Relaxed structures: Im-3m Nb(110) on R3m RbIO3(11-20)

4 cells of Nb(110) on 1 of RbIO3(11-20), with [1-10] along [1-10-1]; the film is strained by −4.0% and −4.2% in the plane and +6.6% along its normal. The learned potential PET-MAD placed the film on the substrate, for up to three pairs of terminations. DFT then relaxed up to 6 Å on each side of the interface, with the rest of the substrate held and the rest of the film rigid, and the same atoms of each slab alone.

The interface (6 I, 20 Nb, 18 O and 6 Rb atoms), relaxed in r2SCAN+rVV10:
50
Lattice="4.4684 0 0 0.0132 6.3239 0 0 0 43.2" pbc="T T F"
O 2.275 1.741 6.634
I 2.327 0.272 7.694
Rb 0.035 3.224 7.842
O 4.139 6.238 7.759
O 2.095 1.084 9.314
O 2.164 4.351 9.484
O 4.119 2.99 10.915
I 2.297 3.216 10.917
Rb 4.451 6.262 10.928
O 2.15 4.411 12.301
O 2.143 1.249 12.7
I 2.29 0.079 14.079
Rb 0.007 3.163 14.079
O 4.106 6.191 14.079
O 2.143 1.249 15.458
O 2.15 4.411 15.857
Rb 0.001 0.001 17.236
O 4.099 3.029 17.236
I 2.297 3.241 17.236
O 2.15 4.411 18.615
O 2.143 1.249 19.014
Rb 4.465 3.261 20.449
O 4.143 6.244 20.415
I 2.319 0.156 20.452
O 2.212 1.446 21.721
O 2.532 4.776 22.654
Rb 0.03 0.385 23.295
I 1.851 3.713 24.152
O 1.985 0.347 25.604
O 4.235 1.819 25.639
Nb 3.546 3.418 26.672
Nb 1.351 5.086 26.693
Nb 3.634 0.29 26.9
Nb 1.397 1.845 26.904
Nb 1.38 3.475 29.243
Nb 3.612 5.022 29.241
Nb 1.377 0.279 29.284
Nb 3.624 1.897 29.26
Nb 3.597 0.297 31.724
Nb 1.366 1.878 31.724
Nb 3.604 3.459 31.724
Nb 1.373 5.04 31.724
Nb 1.362 0.298 34.197
Nb 3.599 1.879 34.197
Nb 1.368 3.46 34.197
Nb 3.606 5.041 34.197
Nb 3.593 0.296 36.553
Nb 1.362 1.877 36.553
Nb 3.599 3.458 36.553
Nb 1.369 5.039 36.553

The slab of R3m RbIO3(11-20) alone (6 I, 18 O and 6 Rb atoms), relaxed in r2SCAN+rVV10:
30
Lattice="4.4684 0 0 0.0132 6.3239 0 0 0 32" pbc="T T F"
O 2.275 1.741 6.976
I 2.327 0.272 8.036
O 4.139 6.238 8.101
Rb 0.035 3.224 8.185
O 2.095 1.084 9.656
O 2.164 4.351 9.826
O 4.119 2.99 11.258
I 2.297 3.216 11.259
Rb 4.451 6.262 11.27
O 2.15 4.411 12.643
O 2.143 1.249 13.042
I 2.29 0.079 14.421
Rb 0.007 3.163 14.421
O 4.106 6.191 14.421
O 2.143 1.249 15.801
O 2.15 4.411 16.199
Rb 0.001 0.001 17.579
O 4.099 3.029 17.579
I 2.297 3.241 17.579
O 2.15 4.411 18.958
O 2.143 1.249 19.357
I 2.285 0.068 20.737
Rb 4.448 3.115 20.717
O 4.107 6.176 20.741
O 2.151 1.201 22.156
O 2.12 4.25 22.344
Rb 0.024 0.076 23.815
O 4.13 3.095 23.891
I 2.34 3.434 23.947
O 2.272 4.889 24.997

The strained slab of Im-3m Nb(110) alone (20 Nb atoms), relaxed in r2SCAN+rVV10:
20
Lattice="4.4684 0 0 0.0132 6.3239 0 0 0 23.04" pbc="T T F"
Nb 3.577 0.309 6.702
Nb 1.346 1.891 6.702
Nb 3.584 3.472 6.702
Nb 1.353 5.052 6.702
Nb 1.343 0.31 9.079
Nb 3.58 1.891 9.079
Nb 1.349 3.472 9.079
Nb 3.587 5.053 9.079
Nb 3.578 0.31 11.518
Nb 1.347 1.891 11.518
Nb 3.584 3.472 11.518
Nb 1.353 5.053 11.518
Nb 1.342 0.311 13.992
Nb 3.579 1.892 13.992
Nb 1.349 3.473 13.992
Nb 3.586 5.054 13.992
Nb 3.573 0.309 16.348
Nb 1.342 1.89 16.348
Nb 3.58 3.471 16.348
Nb 1.349 5.052 16.348
